Relaxed crystal structures

ZnGeO3 (Pnma), relaxed in r2SCAN+rVV10:
{"group": "Pnma", "cell": {"a": 5.063, "b": 7.293, "c": 4.98}, "sites": [["Zn", "4c", 0.04, 0.25, 0.4948], ["Ge", "4a", 0, 0, 0], ["O", "4c", 0.442, 0.25, 0.6145], ["O", "8d", 0.1908, 0.5609, 0.6847]]}

CaGeO3 (Pnma), relaxed in r2SCAN+rVV10:
{"group": "Pnma", "cell": {"a": 5.271, "b": 7.431, "c": 5.249}, "sites": [["Ca", "4c", 0.0347, 0.25, 0.4931], ["Ge", "4a", 0, 0, 0], ["O", "4c", 0.4887, 0.25, 0.5677], ["O", "8d", 0.2144, 0.5351, 0.7135]]}
